Relaxed surfaces of Te7V2Ga2Pt (R3m)

Miller indices refer to the conventional cell with roughly a = 4.1 Å, c = 69.1 Å. A slab's termination, or an adsorbate's site, needn't be the most stable one. Unless it was free, the lattice is the bulk crystal's, which may come from another functional.

A (0001) slab (8 Ga, 4 Pt, 28 Te and 8 V atoms), relaxed in r2SCAN+D4 with the first 24 atoms held:
48
Lattice="7.0885 0 0 0 8.1507 0 0 0 34.1561" pbc="T T F"
Te 3.517 2.045 13.236
Te 7.061 4.068 13.236
Te 3.517 6.12 13.236
Te 7.061 8.144 13.236
Ga 4.701 0.008 14.473
Ga 1.157 2.03 14.473
Ga 4.701 4.083 14.473
Ga 1.157 6.105 14.473
Te 4.709 0.06 17.037
Te 1.165 1.978 17.037
Te 4.709 4.135 17.037
Te 1.165 6.053 17.037
V 3.521 2.11 18.475
V 7.065 4.003 18.475
V 3.521 6.185 18.475
V 7.065 8.078 18.475
Te 2.32 0.071 20.056
Te 5.864 1.967 20.056
Te 2.32 4.146 20.056
Te 5.864 6.042 20.056
V 3.521 2.11 21.637
V 7.065 4.003 21.637
V 3.521 6.186 21.637
V 7.065 8.078 21.637
Te 7.046 0 7.273
Te 3.502 2.037 7.273
Te 7.046 4.076 7.273
Te 3.502 6.113 7.273
Pt 4.685 0 8.626
Pt 1.141 2.038 8.626
Pt 4.685 4.075 8.626
Pt 1.141 6.113 8.626
Te 2.325 0.001 9.962
Te 5.869 2.037 9.962
Te 2.325 4.076 9.962
Te 5.869 6.112 9.962
Te 4.709 0.06 23.077
Te 1.165 1.978 23.077
Te 4.709 4.135 23.077
Te 1.165 6.053 23.077
Ga 4.701 0.007 25.636
Ga 1.156 2.03 25.636
Ga 4.701 4.083 25.636
Ga 1.156 6.106 25.636
Te 3.516 2.045 26.875
Te 7.06 4.068 26.875
Te 3.516 6.12 26.875
Te 7.06 8.143 26.875

A (0001) slab (8 Ga, 4 Pt, 28 Te and 8 V atoms), relaxed in r2SCAN+D4 with the first 24 atoms held:
48
Lattice="7.0885 0 0 0 8.1507 0 0 0 34.2437" pbc="T T F"
V 3.521 2.11 12.518
V 7.065 4.003 12.518
V 3.521 6.185 12.518
V 7.065 8.078 12.518
Te 2.32 0.071 14.1
Te 5.864 1.967 14.1
Te 2.32 4.146 14.1
Te 5.864 6.042 14.1
V 3.521 2.11 15.681
V 7.065 4.003 15.681
V 3.521 6.186 15.681
V 7.065 8.078 15.681
Te 4.709 0.06 17.118
Te 1.165 1.977 17.118
Te 4.709 4.135 17.118
Te 1.165 6.053 17.118
Ga 4.702 0.008 19.681
Ga 1.158 2.03 19.681
Ga 4.702 4.083 19.681
Ga 1.158 6.105 19.681
Te 3.517 2.045 20.92
Te 7.061 4.068 20.92
Te 3.517 6.12 20.92
Te 7.061 8.143 20.92
Te 3.516 2.045 7.282
Te 7.061 4.068 7.282
Te 3.516 6.121 7.282
Te 7.061 8.143 7.282
Ga 4.701 0.008 8.52
Ga 1.157 2.03 8.52
Ga 4.701 4.083 8.52
Ga 1.157 6.105 8.52
Te 4.709 0.06 11.08
Te 1.165 1.978 11.08
Te 4.709 4.135 11.08
Te 1.165 6.053 11.08
Te 4.711 0 24.287
Te 1.167 2.037 24.287
Te 4.711 4.076 24.287
Te 1.167 6.113 24.287
Pt 2.35 0 25.625
Pt 5.894 2.038 25.625
Pt 2.35 4.075 25.625
Pt 5.894 6.113 25.625
Te 7.078 0 26.977
Te 3.534 2.037 26.977
Te 7.078 4.076 26.977
Te 3.534 6.113 26.977
